Relaxed structures: R-3m PdCoO2(0001) on P63/mmc Co(0001)

3 cells of PdCoO2(0001) on 4 of Co(0001), with [1-100] along [11-20]; the film is strained by +1.1% and +1.1% in the plane and −0.2% along its normal. The learned potential PET-MAD placed the film on the substrate, for up to three pairs of terminations. DFT then relaxed up to 6 Å on each side of the interface, with the rest of the substrate held and the rest of the film rigid, and the same atoms of each slab alone.

The interface (30 Co, 12 O and 6 Pd atoms), relaxed in r2SCAN+rVV10:
48
Lattice="4.9325 0 0 -2.4663 4.2717 0 0 0 35.84" pbc="T T F"
Co 0 1.424 6.946
Co 2.466 1.424 6.946
Co -1.233 3.56 6.946
Co 1.233 3.56 6.946
Co 1.233 0.712 8.947
Co 3.699 0.712 8.947
Co 0 2.848 8.947
Co 2.466 2.848 8.947
Co 0 1.424 10.949
Co 2.466 1.424 10.949
Co -1.233 3.56 10.949
Co 1.233 3.56 10.949
Co 1.241 0.729 12.918
Co 3.708 0.73 12.918
Co 0.009 2.849 12.911
Co 2.475 2.865 12.925
Co -0.011 1.438 15.004
Co 2.456 1.487 14.981
Co -1.205 3.616 14.955
Co 1.193 3.617 14.956
Co 2.463 3.045 16.796
Co 1.278 0.787 17.02
Co 3.633 0.789 17.024
Co 0.001 2.825 16.994
Pd -0.026 1.183 19.138
Pd 2.435 2.453 19.076
Pd -0.033 4.012 19.128
O -0.03 1.248 21.236
O 2.44 2.676 21.225
O -0.028 4.094 21.234
Co 1.617 1.254 22.178
Co -0.853 2.676 22.178
Co 1.616 4.098 22.179
O 3.259 1.253 23.126
O 0.794 2.676 23.126
O -1.673 4.101 23.125
Pd 3.259 1.256 25.114
Pd 0.793 2.679 25.114
Pd -1.673 4.103 25.114
O 3.259 1.257 27.078
O 0.793 2.681 27.078
O -1.674 4.105 27.078
Co -0.03 1.258 28.05
Co 2.437 2.682 28.05
Co -0.03 4.106 28.05
O 1.615 1.259 28.904
O -0.852 2.683 28.904
O 1.615 4.107 28.904

The strained slab of R-3m PdCoO2(0001) alone (6 Co, 12 O and 6 Pd atoms), relaxed in r2SCAN+rVV10:
24
Lattice="4.9325 0 0 -2.4663 4.2717 0 0 0 23.04" pbc="T T F"
Pd -0.022 1.289 6.662
Pd 2.444 2.713 6.662
Pd -0.022 4.137 6.662
O -0.027 1.282 8.696
O 2.439 2.706 8.696
O -0.028 4.13 8.695
Co 1.617 1.282 9.64
Co -0.849 2.706 9.64
Co 1.616 4.13 9.64
O 3.261 1.283 10.59
O 0.795 2.706 10.591
O -1.672 4.13 10.59
Pd 3.26 1.282 12.589
Pd 0.794 2.706 12.589
Pd -1.672 4.13 12.589
O 3.26 1.284 14.554
O 0.794 2.708 14.554
O -1.672 4.132 14.554
Co -0.029 1.285 15.526
Co 2.438 2.709 15.526
Co -0.029 4.133 15.526
O 1.616 1.286 16.379
O -0.85 2.71 16.379
O 1.616 4.134 16.379

The interface (30 Co, 12 O and 6 Pd atoms), relaxed in r2SCAN+rVV10:
48
Lattice="4.9325 0 0 -2.4663 4.2717 0 0 0 35.84" pbc="T T F"
Co 0 1.424 7.109
Co 2.466 1.424 7.109
Co -1.233 3.56 7.109
Co 1.233 3.56 7.109
Co 1.233 0.712 9.111
Co 3.699 0.712 9.111
Co 0 2.848 9.111
Co 2.466 2.848 9.111
Co 0 1.424 11.112
Co 2.466 1.424 11.112
Co -1.233 3.56 11.112
Co 1.233 3.56 11.112
Co 1.24 0.712 13.073
Co 3.7 0.711 13.073
Co 0.004 2.846 13.068
Co 2.471 2.842 13.074
Co -0.02 1.421 15.122
Co -1.244 3.578 15.122
Co 1.242 3.557 15.124
Co 2.458 1.424 15.16
Co 0.004 2.856 16.997
Co 3.634 0.621 17.104
Co 1.166 0.81 17.099
Co 2.578 2.842 17.099
O 3.29 0.047 18.959
O 0.827 1.4 18.957
O 3.23 2.857 18.961
Co -0.018 2.859 19.933
Co 4.915 0.01 19.961
Co 2.449 1.434 19.961
O -0.829 1.448 20.888
O 1.611 2.859 20.889
O -0.834 4.268 20.889
Pd 4.098 1.439 22.883
Pd 1.617 2.857 22.883
Pd -0.835 4.271 22.884
O 1.625 0.005 24.872
O 4.092 1.429 24.872
O 1.625 2.853 24.872
Co 3.269 0.005 25.815
Co 0.803 1.429 25.815
Co 3.269 2.853 25.815
O 4.913 0.006 26.742
O 2.447 1.429 26.742
O -0.019 2.853 26.742
Pd -0.008 0.016 28.799
Pd 2.458 1.44 28.799
Pd -0.008 2.864 28.799

The strained slab of R-3m PdCoO2(0001) alone (6 Co, 12 O and 6 Pd atoms), relaxed in r2SCAN+rVV10:
24
Lattice="4.9325 0 0 -2.4663 4.2717 0 0 0 23.04" pbc="T T F"
O 3.28 0.008 6.639
O 0.814 1.432 6.639
O 3.28 2.856 6.64
Co 4.924 0.008 7.507
Co 2.458 1.432 7.507
Co -0.008 2.856 7.507
O 1.636 0.008 8.478
O 4.102 1.432 8.478
O 1.637 2.856 8.478
Pd 1.634 0.005 10.456
Pd 4.101 1.429 10.456
Pd 1.634 2.853 10.456
O 1.634 0.005 12.454
O 4.1 1.429 12.454
O 1.634 2.852 12.454
Co 3.278 0.005 13.396
Co 0.811 1.429 13.396
Co 3.278 2.852 13.396
O 4.922 0.005 14.323
O 2.455 1.429 14.323
O -0.011 2.853 14.323
Pd 0 0.016 16.38
Pd 2.467 1.44 16.38
Pd 0 2.864 16.38
